Relaxed structures from a DFT study of these cases:
- an O vacancy near the interface of amorphous SiO2 on amorphous InGaZnO4
- an O vacancy with 2 N in place of 2 O beside it near the interface of amorphous SiO2 on amorphous InGaZnO4

They can include metastable forms and reference structures, such as a clean host or a free molecule. Learned potentials proposed many of the starting structures, and made any amorphous part.

A periodic cell (Ga20In20N2O147Si35Zn20, charge +2), relaxed in r2SCAN:
244
Lattice="11 0 0 0 11 0 0 0 26.3236" pbc="T T T"
O 6.903 4.528 0.06
Si 9.448 10.09 0.078
O 7.786 10.082 0.236
O 4.747 10.281 0.227
Zn 8.861 2.071 0.362
O 10.031 0.56 0.494
O 6.809 1.885 0.485
Zn 0.605 5.762 0.492
O 1.724 7.418 0.61
O 2.034 2.434 0.681
O 4.695 3.654 0.73
Ga 6.316 0.13 0.781
O 2.023 10.317 0.762
O 9.716 5.994 0.993
O 6.871 7.446 1.142
O 10.194 9.041 1.066
In 5.594 5.787 1.218
In 0.909 0.869 1.582
O 9.172 3.297 1.835
In 8.88 7.594 1.869
Ga 1.028 8.703 1.926
Zn 2.94 3.751 1.951
O 1.125 4.784 2.187
O 6.099 10.847 2.559
Ga 10.698 3.717 2.749
O 4.17 5.503 2.7
Zn 4.545 9.548 2.688
O 2.703 8.627 2.909
Zn 7.867 2.604 2.959
O 10.935 7.553 3.111
O 0.62 10.349 3.091
O 0.468 2.111 3.19
O 3.564 0.085 3.465
O 6.142 2.857 3.524
O 8.22 8.69 3.482
O 6.77 5.476 3.646
O 3.495 3.06 3.714
Zn 3.572 7.08 3.746
Zn 7.602 10.444 3.769
Ga 5.147 4.386 3.896
Zn 0.758 5.965 3.893
O 8.58 1.127 4.01
In 5.11 1.211 4.142
Ga 2.185 10.126 4.144
O 5.125 8.284 4.181
O 10.257 4.541 4.394
Zn 6.823 7.399 4.356
In 10.625 0.781 4.632
In 9.891 8.298 4.83
O 2.322 6.266 5.014
In 8.239 4.936 5.126
Ga 2.636 2.342 5.17
O 6.421 0.005 5.366
O 1.658 0.794 5.377
O 8.358 6.953 5.473
O 1.66 9.146 5.579
O 4.791 4.808 5.673
O 9.8 10.152 5.694
Zn 5.245 9.322 5.87
O 4.345 2.025 6.051
O 0.021 7.042 6.13
In 7.957 1.288 6.155
O 1.79 3.642 6.249
O 9.957 2.003 6.304
O 7.232 3.35 6.272
Zn 10.799 3.777 6.304
Ga 3.071 5.095 6.342
Ga 1.737 7.61 6.561
O 3.874 10.316 6.711
Ga 5.407 3.539 7.006
O 9.296 4.919 7.111
O 6.141 8.108 7.091
In 1.838 10.543 7.221
O 3.099 6.62 7.448
Ga 4.559 0.757 7.598
Ga 9.918 6.676 7.559
Zn 9.888 9.927 7.673
O 3.714 4.053 7.95
O 8.034 10.812 7.868
Zn 5.184 6.729 8.047
O 9.044 8.212 8.095
Ga 7.928 4.167 8.243
Ga 7.262 9.039 8.187
O 0.192 0.134 8.345
O 2.797 1.193 8.337
O 5.731 2.063 8.273
O 6.183 4.907 8.281
O 1.509 8.655 8.285
Zn 10.181 1.753 8.358
Ga 2.227 3.043 8.421
O 0.373 3.327 8.617
O 8.361 2.424 8.748
O 0.337 6.161 8.714
O 5.675 10.561 8.788
Ga 7.079 0.96 9.111
In 2.275 6.936 9.485
Ga 10.681 4.752 9.677
O 8.78 5.242 9.662
O 4.426 7.558 9.701
Zn 4.658 4.015 9.887
O 7.044 8.44 9.977
Zn 0.734 9.317 10.141
O 2.852 3.011 10.214
Ga 7.837 6.678 10.435
In 4.849 9.54 10.351
In 2.655 0.964 10.505
O 3.402 5.472 10.69
O 10.206 10.342 10.715
O 2.734 9.909 10.819
O 7.513 0.581 10.862
O 4.679 0.862 11.17
O 1.304 7.736 11.172
O 0.472 4.78 11.294
O 6.384 5.685 11.273
N 6.112 4.166 11.424
Ga 4.654 6.617 11.435
O 9.634 2.448 11.466
In 8.367 9.652 11.51
O 8.814 7.579 11.636
Ga 10.46 0.822 11.835
Zn 2.35 4.106 11.768
In 7.615 2.461 11.867
O 1.227 1.295 11.953
O 4.798 8.399 12.179
Si 4.551 1.351 12.714
Zn 10.382 3.84 12.652
In 0.504 6.583 12.722
O 3.712 2.772 12.969
In 2.777 9.283 12.977
O 7.03 9.874 13.223
O 6.024 1.788 13.288
O 4.41 5.964 13.266
O 9.665 10.786 13.254
O 3.639 0.248 13.482
In 5.385 4.064 13.546
O 1.976 4.966 13.493
Zn 8.76 7.058 13.49
N 9.891 5.444 13.639
O 10.402 8.236 13.589
O 2.238 7.451 13.833
Ga 5.83 8.619 13.752
O 1.14 10.261 13.949
In 1.819 1.396 14.026
O 10.998 2.495 13.983
O 8.395 2.067 14.084
Si 2.998 6.046 14.13
Si 10.609 9.722 14.119
Zn 7.468 0.422 14.211
O 6.946 7.259 14.275
O 4.324 8.949 14.752
Si 9.722 2.372 14.981
O 6.443 4.772 15.103
Si 9.808 5.24 15.326
Si 7.006 6.196 15.563
O 3.444 5.776 15.662
O 10.084 9.699 15.663
O 9.472 3.73 15.79
O 2.326 1.976 15.877
O 8.593 6.167 15.904
O 10.11 1.247 16.069
O 0.165 5.671 16.103
Si 4.22 9.67 16.211
O 5.494 10.684 16.234
O 2.868 10.487 16.49
O 7.925 10.959 16.464
Si 9.556 10.853 16.641
O 6.342 6.927 16.829
O 4.466 3.773 17.041
Si 2.558 0.984 17.104
Si 3.557 5.107 17.14
Si 6.553 0.256 17.316
O 6.324 1.848 17.445
O 4.39 8.584 17.37
Si 0.596 5.46 17.638
O 2.077 4.795 17.702
O 3.819 1.44 18.036
Si 4.97 2.574 18
Si 5.278 7.372 17.952
O 1.298 0.885 18.096
O 4.303 6.106 18.185
O 9.986 10.646 18.17
O 0.622 6.939 18.299
O 10.564 4.532 18.468
O 6.537 10.511 18.741
Si 10.983 0.662 18.977
O 10.133 2.019 19.186
O 6.016 7.971 19.285
O 5.339 3.131 19.468
O 2.629 7.994 19.642
Si 10.368 3.523 19.711
Si 1.155 7.336 19.755
Si 5.965 9.504 19.886
O 4.411 9.819 20.219
O 0.396 0.049 20.401
O 3.162 4.119 20.519
O 0.195 8.425 20.467
O 0.695 3.487 20.636
O 9.101 3.996 20.624
Si 4.732 3.882 20.749
O 1.253 6.022 20.683
O 5.4 5.349 20.944
Si 3.38 8.758 20.855
Si 1.756 4.569 21.149
Si 0.685 9.741 21.285
O 6.725 9.714 21.294
O 2.253 9.572 21.68
O 4.119 7.634 21.773
O 4.966 3.002 22.087
Si 5.085 6.393 22.138
Si 8.841 3.94 22.214
O 7.55 3.042 22.572
O 6.508 6.99 22.577
O 10.889 9.869 22.665
O 1.915 4.658 22.761
O 8.96 8.068 22.847
Si 6.793 10.36 22.801
O 6.093 0.819 22.882
O 10.211 3.412 22.903
O 8.619 5.42 22.88
Si 6.13 2.417 23.041
O 8.382 10.641 23.032
Si 7.966 6.861 23.223
Si 9.494 9.524 23.345
O 4.399 5.522 23.35
Si 2.969 4.995 23.929
O 6.197 9.418 23.963
Si 10.624 3.409 24.463
O 5.817 2.831 24.593
O 0.775 2.29 24.718
O 3.048 3.615 24.809
O 2.456 6.247 24.842
O 7.775 6.861 24.85
O 9.778 9.551 24.933
O 10.952 4.856 25.148
O 2.991 8.986 25.129
O 3.007 0.842 25.158
O 9.156 3.119 25.166
Si 2.267 2.305 25.386
In 6.318 8.324 25.647
In 8.772 5.181 25.718
Si 2.922 7.484 25.794
Si 3.189 10.402 25.939
Si 5.961 3.195 26.163
O 4.479 7.188 26.262

A periodic cell (Ga20In20N2O147Si35Zn20, charge +1, net moment 1 μB), relaxed in r2SCAN:
244
Lattice="11 0 0 0 11 0 0 0 26.3236" pbc="T T T"
O 4.793 10.301 0.023
Si 9.329 10.075 0.132
O 7.639 9.971 0.211
O 6.741 1.896 0.364
O 9.792 0.543 0.464
O 4.667 3.752 0.538
O 1.557 7.497 0.511
Zn 8.856 2.141 0.569
Zn 0.467 5.796 0.578
Ga 6.295 0.171 0.729
O 2.185 2.533 0.717
O 2.166 10.463 0.805
In 5.407 5.798 0.893
O 9.558 6.016 0.995
O 6.647 7.464 1.146
O 10.004 9.025 1.203
In 8.625 7.552 1.905
Ga 0.916 8.706 1.919
Zn 3.022 3.884 1.969
In 1.925 1.019 2.182
O 9.051 3.206 2.162
O 1.069 4.736 2.193
O 6.043 10.799 2.492
O 4.308 5.418 2.662
Zn 4.592 9.39 2.687
Ga 10.682 3.62 2.839
O 2.691 8.458 2.846
O 6.008 2.857 3.139
O 10.965 7.46 3.104
O 0.75 10.27 3.108
O 0.486 2.047 3.344
O 3.165 2.529 3.432
O 3.512 10.929 3.362
Zn 7.862 2.49 3.466
O 8.153 8.514 3.699
Ga 5.566 4.524 3.767
Zn 3.656 6.996 3.751
Zn 7.403 10.269 3.834
O 7.025 5.652 3.927
Zn 0.815 5.882 3.885
In 5.037 1.228 4.003
O 8.556 0.808 4.204
O 5.125 8.242 4.238
Ga 2.232 9.851 4.174
O 10.313 4.536 4.475
In 10.637 0.587 4.576
In 9.948 8.108 4.806
Zn 6.811 7.414 4.876
O 2.394 6.156 4.964
Ga 2.532 2.188 5.15
O 6.198 10.918 5.283
O 1.734 0.537 5.425
O 4.777 4.604 5.425
In 8.354 4.932 5.412
O 7.286 3.122 5.55
O 2.655 8.997 5.716
O 10.601 9.807 5.678
O 4.23 1.862 5.925
O 8.602 6.952 5.946
Zn 5.03 9.344 5.941
O 1.784 3.557 6.164
Zn 10.822 3.558 6.203
O 0.181 7.012 6.186
In 7.869 1.177 6.327
O 10.08 1.738 6.325
Ga 3.123 4.933 6.252
Ga 1.912 7.514 6.542
Ga 5.617 3.516 6.738
O 6.145 7.917 6.888
O 9.467 4.648 7.272
In 2.062 10.464 7.289
O 3.179 6.421 7.423
Zn 10.01 10.163 7.436
O 8.15 10.258 7.385
Ga 9.983 6.487 7.521
O 6.155 1.85 7.597
O 4.26 10.152 7.564
Ga 4.524 0.974 7.676
O 6.595 4.896 7.654
O 3.927 3.93 7.756
Zn 5.248 6.482 7.978
Ga 7.458 8.636 7.966
O 1.611 8.578 8.184
O 2.764 1.286 8.316
Zn 10.418 1.724 8.369
O 8.507 2.16 8.458
Ga 2.485 3.099 8.529
O 0.337 10.987 8.45
Ga 7.973 4.005 8.631
O 8.74 7.408 8.638
O 0.445 6.119 8.748
O 0.642 3.21 8.872
Ga 6.847 1.483 9.4
In 2.373 6.975 9.451
O 4.498 7.583 9.494
O 5.09 0.709 9.626
Ga 10.844 4.68 9.686
O 6.927 9.095 9.697
In 4.826 9.608 9.779
O 9.002 4.926 9.932
O 6.75 3.283 9.997
Zn 0.86 9.618 9.959
O 3.214 3.093 10.324
Ga 8.165 6.595 10.319
O 2.777 10.077 10.514
Zn 5.051 3.873 10.741
O 3.584 5.604 10.712
In 3.008 1.096 10.751
O 7.618 0.719 10.891
O 6.527 6.043 10.898
O 10.398 10.514 10.927
In 8.432 9.792 11.024
O 1.386 8.016 11.07
Ga 4.923 6.803 11.34
O 0.564 5.007 11.355
O 9.733 2.559 11.529
O 9.072 7.635 11.53
Zn 2.37 4.34 11.579
In 7.701 2.55 11.945
Ga 10.682 1.008 11.999
O 4.813 8.624 11.992
O 1.395 1.723 12.138
In 0.179 7.02 12.415
O 3.925 0.491 12.489
N 5.681 2.823 12.497
Zn 10.448 3.971 12.612
In 2.774 9.182 12.643
O 7.594 9.643 12.951
O 4.508 5.895 13.181
Si 4.957 1.418 13.305
O 9.938 0.165 13.526
O 2.378 4.417 13.534
O 2.139 7.136 13.489
Zn 8.482 7.96 13.477
Ga 5.787 9.312 13.525
N 10.039 5.585 13.58
O 10.346 8.487 13.739
O 1.364 10.218 13.744
O 6.003 0.318 13.887
Si 3.042 5.884 13.937
Zn 7.949 0.288 14.055
O 8.256 2.243 14.108
In 1.95 2.295 14.154
O 10.868 2.878 14.18
In 5.304 4.102 14.152
Si 10.85 9.953 14.198
O 6.635 7.711 14.255
O 4.104 2.273 14.438
O 4.129 9.289 14.493
Si 9.514 2.67 15.069
O 6.485 5.178 15.308
Si 9.713 5.537 15.281
O 3.431 5.778 15.523
Si 6.935 6.688 15.489
O 8.6 6.707 15.488
O 9.137 4.101 15.732
O 10.439 10.085 15.78
O 1.789 2.058 16.139
O 0.065 5.802 16.113
Si 4.039 9.708 16.073
O 9.784 1.611 16.253
O 5.431 10.464 16.383
O 2.778 10.627 16.446
O 7.931 10.867 16.407
Si 9.551 0.075 16.689
O 4.429 3.799 16.867
O 6.46 7.331 16.882
Si 3.557 5.165 17.023
O 4.055 8.424 17.048
Si 6.537 0.224 17.234
Si 2.39 1.032 17.191
O 6.239 1.824 17.234
O 2.07 4.908 17.602
Si 0.585 5.565 17.625
Si 5.16 7.529 17.821
Si 4.937 2.598 17.852
O 3.732 1.542 17.976
O 4.394 6.115 18.031
O 9.871 10.812 18.235
O 0.652 7.047 18.27
O 1.308 0.772 18.365
O 10.57 4.63 18.475
O 6.566 10.682 18.759
Si 10.897 0.716 19.125
O 5.758 8.188 19.183
O 10.119 2.128 19.258
O 5.366 3.223 19.283
O 2.667 8.18 19.59
Si 10.357 3.64 19.742
Si 1.234 7.436 19.715
Si 5.923 9.674 19.858
O 4.401 10.045 20.293
O 3.154 3.998 20.417
O 1.449 6.077 20.548
O 0.233 8.435 20.496
O 0.148 0.069 20.574
O 0.681 3.582 20.647
Si 4.745 3.901 20.609
O 9.137 4.159 20.695
O 5.256 5.426 20.824
Si 3.385 8.918 20.849
Si 1.823 4.607 21.074
O 6.773 9.749 21.222
Si 0.632 9.753 21.368
O 4.112 7.749 21.73
O 2.227 9.689 21.672
O 5.07 3.021 21.922
Si 5.034 6.456 22.054
Si 8.869 3.979 22.283
O 6.516 6.959 22.409
O 7.612 3.012 22.532
O 1.947 4.732 22.672
Si 6.814 10.357 22.748
O 6.128 0.825 22.819
O 10.909 9.746 22.793
O 8.938 8.024 22.857
Si 6.163 2.424 22.95
O 10.217 3.446 22.993
O 8.557 5.403 23.055
O 8.4 10.595 23.056
Si 7.873 6.885 23.236
O 4.383 5.603 23.299
Si 9.476 9.455 23.431
O 6.157 9.369 23.823
Si 2.94 5.088 23.88
O 5.788 2.884 24.467
Si 10.61 3.442 24.57
O 2.373 6.371 24.707
O 0.778 2.355 24.811
O 2.997 3.725 24.773
O 7.587 6.932 24.841
O 9.69 9.411 25.022
O 3.041 0.95 25.114
O 2.848 9.105 25.064
O 10.935 4.932 25.175
O 9.171 3.162 25.309
Si 2.286 2.391 25.42
In 8.728 5.262 25.619
In 6.203 8.469 25.637
Si 2.76 7.596 25.699
Si 3.189 10.496 25.876
Si 5.965 3.212 26.045
O 4.313 7.297 26.181
O 6.892 4.551 26.273

A periodic cell (Ga20In20N2O147Si35Zn20, charge +1, net moment 1 μB), relaxed in r2SCAN:
244
Lattice="11 0 0 0 11 0 0 0 26.3236" pbc="T T T"
Si 9.329 10.062 0.123
O 4.762 10.266 0.087
O 7.638 9.938 0.22
O 6.742 1.868 0.371
O 9.78 0.533 0.456
O 4.665 3.715 0.549
O 1.566 7.459 0.508
Zn 8.865 2.138 0.571
Zn 0.459 5.774 0.599
Ga 6.295 0.142 0.737
O 2.184 2.494 0.741
O 2.111 10.409 0.823
In 5.404 5.762 0.902
O 9.548 6.017 0.976
O 6.609 7.455 1.156
O 10.025 9.02 1.186
In 8.607 7.565 1.844
Ga 0.947 8.7 1.889
Zn 3.016 3.859 1.991
In 1.92 0.983 2.205
O 9.092 3.229 2.151
O 1.092 4.716 2.201
O 6.068 10.79 2.508
O 4.32 5.378 2.678
Zn 4.644 9.363 2.683
O 2.765 8.434 2.819
Ga 10.732 3.583 2.855
O 0.032 7.437 3.068
O 6.028 2.822 3.179
O 0.752 10.207 3.165
O 0.481 1.987 3.347
Zn 7.886 2.471 3.405
O 3.53 10.919 3.351
O 3.158 2.526 3.479
O 8.178 8.544 3.621
Ga 5.58 4.494 3.781
Zn 3.699 6.973 3.752
Zn 7.469 10.3 3.825
O 7.041 5.608 3.873
Zn 0.846 5.878 3.922
In 5.054 1.196 4.032
Ga 2.278 9.801 4.144
O 8.581 0.858 4.212
O 5.171 8.217 4.263
O 10.42 4.474 4.508
In 10.654 0.593 4.676
In 9.992 8.153 4.721
Zn 6.889 7.404 4.806
O 2.47 6.09 4.968
Ga 2.552 2.156 5.195
In 8.461 4.91 5.305
O 6.262 10.908 5.297
O 1.724 0.521 5.456
O 4.817 4.555 5.463
O 7.32 3.171 5.628
O 2.667 8.984 5.696
O 10.306 9.854 5.746
O 8.635 6.921 5.776
O 4.241 1.812 5.942
Zn 5.098 9.347 5.94
O 0.259 7.006 6.045
In 7.922 1.189 6.342
O 1.868 3.515 6.325
Ga 3.195 4.922 6.296
O 10.075 1.804 6.369
Zn 10.852 3.595 6.368
Ga 1.972 7.486 6.517
Ga 5.713 3.531 6.758
O 6.274 7.994 6.915
O 9.454 4.76 7.26
In 2.086 10.434 7.305
O 3.268 6.424 7.416
Ga 10.082 6.57 7.428
O 4.284 10.112 7.548
O 6.173 1.871 7.609
Zn 10.013 9.799 7.641
Ga 4.57 0.926 7.678
O 8.094 10.561 7.744
O 6.493 4.941 7.821
O 3.991 3.892 7.889
Zn 5.271 6.652 7.958
Ga 7.548 8.795 7.967
O 1.633 8.536 8.138
O 9.252 8.03 8.235
O 2.802 1.242 8.322
Zn 10.367 1.614 8.403
Ga 2.382 3.037 8.44
O 0.339 10.924 8.424
O 8.53 2.313 8.574
Ga 7.954 4.111 8.693
O 0.516 6.075 8.651
O 0.545 3.216 8.822
Ga 6.92 1.466 9.37
In 2.342 7.002 9.457
O 4.487 7.592 9.529
O 5.187 0.604 9.6
Ga 10.792 4.737 9.668
Zn 4.865 4.171 9.796
O 8.935 5.229 9.832
O 7.098 8.717 9.802
In 4.891 9.557 9.878
Zn 0.887 9.697 10.035
O 6.622 3.276 10.05
O 3.165 3.079 10.248
Ga 7.981 6.798 10.456
O 3.543 5.58 10.634
O 2.828 10.083 10.561
In 3.087 1.105 10.761
O 7.644 0.712 10.903
O 10.444 10.696 10.898
O 6.461 5.995 10.953
O 1.386 8.049 11.088
In 8.548 9.821 11.09
O 0.545 5.045 11.32
Ga 4.862 6.716 11.425
O 9.181 7.754 11.393
O 9.772 2.723 11.492
Zn 2.321 4.263 11.535
In 7.759 2.607 11.859
Ga 10.716 1.169 12.009
O 4.824 8.551 12.046
O 1.477 1.755 12.131
O 4.122 0.498 12.432
In 0.18 7.003 12.44
Zn 10.329 4.19 12.698
In 2.779 9.148 12.678
N 5.972 2.684 12.928
O 7.629 9.539 12.969
O 4.492 5.787 13.18
O 9.974 0.213 13.475
Si 5.016 1.284 13.49
O 2.33 4.379 13.501
N 9.751 5.832 13.547
O 2.166 7.105 13.482
Zn 8.585 7.691 13.451
Ga 5.851 9.173 13.603
O 10.385 8.563 13.665
O 1.414 10.277 13.753
Si 3.016 5.818 13.921
Zn 7.983 0.212 13.995
O 6.017 0.172 14.089
O 8.245 2.167 14.053
O 10.825 2.842 14.094
In 1.896 2.297 14.169
Si 10.879 10.004 14.161
O 6.72 7.607 14.294
In 5.262 4.089 14.382
O 4.062 2.209 14.465
O 4.141 9.231 14.527
Si 9.488 2.656 15.017
Si 9.665 5.584 15.232
O 6.471 5.182 15.476
O 3.437 5.675 15.5
O 9.117 4.099 15.622
Si 6.976 6.683 15.626
O 10.433 10.123 15.737
O 8.601 6.678 15.826
O 0.071 5.733 16.054
Si 3.994 9.664 16.105
O 9.732 1.614 16.228
O 1.759 2.074 16.157
O 2.758 10.64 16.415
O 7.909 10.821 16.442
O 5.387 10.364 16.509
Si 9.527 0.073 16.669
O 4.426 3.757 16.857
O 6.356 7.427 16.903
Si 3.529 5.118 17.031
O 3.908 8.377 17.077
Si 2.363 1.027 17.189
O 6.209 1.768 17.235
Si 6.525 0.166 17.273
O 2.043 4.859 17.589
Si 0.551 5.525 17.577
Si 5.059 7.53 17.846
Si 4.925 2.557 17.864
O 3.701 1.528 17.989
O 4.359 6.076 18.032
O 0.647 7 18.247
O 9.867 10.796 18.21
O 1.292 0.755 18.368
O 10.542 4.602 18.451
O 6.559 10.669 18.817
Si 10.875 0.695 19.114
O 5.654 8.182 19.214
O 10.092 2.105 19.253
O 5.353 3.205 19.282
O 2.645 8.147 19.599
Si 10.338 3.62 19.723
Si 1.209 7.398 19.696
Si 5.872 9.661 19.888
O 4.353 10.045 20.331
O 3.142 3.979 20.415
O 0.201 8.403 20.465
O 0.117 0.039 20.561
O 0.667 3.554 20.623
Si 4.733 3.887 20.608
O 1.424 6.052 20.555
O 9.129 4.141 20.695
O 5.239 5.414 20.819
Si 3.35 8.892 20.862
Si 1.803 4.578 21.066
Si 0.591 9.717 21.347
O 6.722 9.703 21.255
O 4.081 7.726 21.748
O 2.179 9.648 21.678
O 5.068 3.013 21.923
Si 5.005 6.433 22.057
Si 8.864 3.952 22.281
O 6.483 6.933 22.432
O 7.612 2.979 22.532
O 1.927 4.678 22.669
O 6.098 0.809 22.823
O 10.864 9.716 22.769
Si 6.772 10.335 22.767
O 8.902 7.997 22.861
Si 6.156 2.408 22.95
O 10.216 3.428 22.992
O 8.538 5.373 23.061
O 8.358 10.567 23.071
Si 7.848 6.852 23.244
O 4.359 5.56 23.292
Si 9.442 9.43 23.425
Si 2.918 5.046 23.875
O 6.103 9.368 23.854
O 5.789 2.868 24.471
Si 10.605 3.414 24.571
O 2.352 6.339 24.689
O 0.766 2.322 24.83
O 2.98 3.691 24.785
O 7.569 6.903 24.851
O 9.678 9.395 25.014
O 2.846 9.071 25.078
O 3.022 0.908 25.15
O 10.932 4.897 25.189
O 9.157 3.135 25.295
Si 2.274 2.358 25.441
In 8.725 5.233 25.611
In 6.175 8.435 25.639
Si 2.756 7.55 25.688
Si 3.166 10.453 25.908
Si 5.964 3.184 26.05
O 4.309 7.238 26.157
O 6.894 4.52 26.291

A periodic cell (Ga20In20N2O147Si35Zn20, charge +3, net moment 1 μB), relaxed in r2SCAN:
244
Lattice="11 0 0 0 11 0 0 0 26.3236" pbc="T T T"
O 6.92 4.516 0.039
Si 9.437 10.08 0.079
Zn 8.856 2.058 0.321
O 7.777 10.076 0.252
O 4.729 10.271 0.267
Zn 0.61 5.757 0.443
O 10.03 0.552 0.47
O 6.809 1.88 0.478
O 1.724 7.413 0.581
O 2.04 2.434 0.653
O 4.706 3.656 0.704
O 2.001 10.311 0.735
Ga 6.312 0.129 0.778
O 9.719 5.977 0.955
O 6.862 7.438 1.138
O 10.188 9.041 1.073
In 5.588 5.776 1.168
In 0.904 0.877 1.552
O 9.172 3.271 1.804
In 8.875 7.573 1.831
Zn 2.944 3.743 1.911
Ga 1.025 8.707 1.879
O 1.124 4.775 2.154
Zn 4.539 9.564 2.637
O 6.106 10.866 2.562
Ga 10.69 3.714 2.711
O 4.175 5.508 2.67
Zn 7.861 2.6 2.928
O 2.7 8.631 2.874
O 10.947 7.543 3.077
O 0.612 10.359 3.066
O 0.482 2.12 3.178
O 3.553 0.094 3.439
O 8.221 8.678 3.454
O 6.162 2.868 3.565
O 6.765 5.49 3.644
O 3.501 3.061 3.675
Zn 3.592 7.094 3.697
Zn 0.786 5.954 3.814
Zn 7.614 10.44 3.761
Ga 5.145 4.397 3.865
O 8.575 1.14 4.011
In 5.105 1.212 4.115
Ga 2.179 10.12 4.097
O 5.127 8.304 4.16
Zn 6.83 7.41 4.316
O 10.231 4.544 4.353
In 10.619 0.779 4.596
In 9.899 8.27 4.781
O 2.326 6.28 4.969
Ga 2.604 2.345 5.109
In 8.231 4.953 5.108
O 6.422 0.016 5.356
O 1.643 0.796 5.371
O 8.358 6.962 5.483
O 4.767 4.799 5.65
O 1.672 9.162 5.551
O 9.796 10.134 5.624
Zn 5.276 9.341 5.84
O 4.302 2.01 6.02
O 0.031 7.037 6.113
In 7.939 1.303 6.151
O 1.731 3.648 6.164
Zn 10.76 3.765 6.211
O 9.962 1.975 6.319
O 7.247 3.391 6.286
Ga 3.026 5.066 6.29
Ga 1.761 7.601 6.469
O 3.894 10.29 6.731
Ga 5.385 3.494 6.919
O 9.306 4.907 7.128
O 6.168 8.144 7.096
In 1.865 10.563 7.19
O 3.102 6.598 7.403
Ga 9.915 6.679 7.528
Ga 4.571 0.739 7.593
Zn 9.887 9.919 7.556
O 3.634 3.987 7.871
O 8.065 10.818 7.861
Zn 5.153 6.774 7.957
O 5.801 2.021 8.135
O 9.074 8.223 8.088
Ga 7.89 4.148 8.236
O 1.532 8.652 8.221
Ga 7.296 9.049 8.204
O 6.098 4.883 8.29
O 0.192 0.058 8.368
O 2.825 1.149 8.428
Zn 10.194 1.717 8.354
Ga 2.214 2.954 8.459
O 0.391 3.271 8.723
O 0.314 6.167 8.737
O 8.386 2.42 8.764
O 5.716 10.585 8.806
Ga 7.124 0.984 9.118
In 2.242 6.999 9.406
Zn 4.59 4.191 9.625
Ga 10.617 4.744 9.645
O 4.427 7.623 9.636
O 8.729 5.219 9.669
Zn 0.815 9.509 9.946
O 7.16 8.445 10.015
O 2.925 3.031 10.25
In 4.842 9.589 10.336
Ga 7.879 6.685 10.511
O 3.381 5.532 10.57
In 2.756 1.034 10.726
O 2.704 9.972 10.746
O 7.586 0.382 10.824
O 5.897 3.186 10.79
O 10.428 10.396 10.934
O 1.308 7.845 11.151
O 0.346 4.846 11.325
Ga 4.684 6.666 11.317
O 4.705 0.604 11.377
In 8.556 9.56 11.38
O 6.43 5.996 11.455
O 9.681 2.352 11.636
Zn 2.205 4.242 11.559
O 9.115 7.5 11.585
Ga 10.713 0.836 12.078
N 5.927 2.992 12.097
O 4.699 8.418 12.143
O 1.378 1.551 12.178
In 7.872 1.778 12.352
In 0.112 6.737 12.499
Si 5.079 1.432 12.715
Zn 10.215 3.897 12.72
In 2.55 8.873 12.728
O 4.354 5.837 13.105
In 6.195 4.855 13.295
O 7.475 9.344 13.304
O 6.288 0.724 13.46
O 3.875 1.979 13.541
O 2.215 4.341 13.507
O 9.785 10.881 13.457
N 9.681 5.533 13.625
O 2.063 6.97 13.607
Zn 8.598 7.394 13.613
Ga 5.79 8.658 13.667
O 10.348 8.291 13.78
O 1.292 10.112 13.773
Si 2.982 5.692 14.019
In 1.937 2.282 14.159
O 10.86 2.64 14.158
Si 10.78 9.771 14.217
O 6.671 7.12 14.292
O 8.323 1.927 14.411
O 4.257 9.213 14.539
Zn 7.77 10.942 14.513
Si 9.632 2.47 15.215
O 6.567 4.79 15.271
Si 9.732 5.369 15.327
O 3.44 5.633 15.563
Si 7.007 6.271 15.71
O 9.287 3.901 15.85
O 10.411 9.905 15.8
O 8.615 6.442 15.892
O 2.131 2.158 16.135
O 0.144 5.689 16.057
Si 4.206 9.75 16.094
O 5.612 10.57 16.232
O 10.046 1.435 16.377
O 2.925 10.66 16.378
O 8.04 10.811 16.548
Si 9.689 10.928 16.804
O 6.36 7.004 16.956
O 4.513 3.762 17.068
Si 3.547 5.051 17.086
O 4.26 8.545 17.148
Si 2.561 1.046 17.184
Si 6.613 0.208 17.332
O 6.385 1.801 17.413
O 2.054 4.761 17.627
Si 0.603 5.483 17.598
Si 5.139 7.435 17.924
O 3.889 1.434 18.05
Si 5.049 2.557 17.997
O 4.215 6.131 18.101
O 0.7 6.966 18.249
O 1.395 0.768 18.256
O 10.035 10.659 18.334
O 10.554 4.587 18.446
O 6.557 10.526 18.78
Si 0.049 0.682 19.122
O 10.215 2.059 19.227
O 5.817 8.049 19.27
O 5.438 3.114 19.461
O 2.69 8.107 19.597
Si 10.39 3.584 19.704
Si 1.235 7.396 19.7
Si 5.928 9.554 19.921
O 4.406 9.941 20.308
O 0.253 8.462 20.424
O 3.206 4.079 20.459
O 0.401 0.104 20.572
O 0.719 3.581 20.613
O 9.115 4.04 20.614
O 1.401 6.087 20.626
Si 4.778 3.868 20.719
O 5.405 5.354 20.912
Si 3.405 8.807 20.875
Si 1.832 4.614 21.099
Si 0.709 9.728 21.343
O 6.742 9.68 21.303
O 4.143 7.645 21.747
O 2.269 9.55 21.743
O 4.992 3.004 22.071
Si 5.099 6.396 22.11
Si 8.858 3.928 22.203
O 7.576 3.014 22.54
O 6.529 6.982 22.54
O 1.969 4.683 22.712
O 10.919 9.774 22.728
O 8.968 8.03 22.835
Si 6.811 10.347 22.801
O 6.115 0.806 22.863
O 10.235 3.393 22.87
O 8.619 5.383 22.926
Si 6.153 2.404 23.017
O 8.405 10.611 23.026
Si 7.964 6.838 23.218
O 4.432 5.533 23.339
Si 9.495 9.476 23.358
Si 3 4.997 23.903
O 6.201 9.423 23.97
Si 10.643 3.388 24.431
O 5.839 2.819 24.572
O 0.794 2.271 24.689
O 3.063 3.611 24.778
O 2.469 6.239 24.822
O 7.759 6.854 24.843
O 9.738 9.493 24.951
O 3.031 0.837 25.149
O 9.172 3.101 25.131
O 10.969 4.837 25.115
O 3.002 8.985 25.113
Si 2.284 2.3 25.357
In 6.324 8.316 25.638
In 8.784 5.165 25.666
Si 2.927 7.48 25.768
Si 3.186 10.396 25.93
Si 5.973 3.19 26.137
O 4.481 7.187 26.244
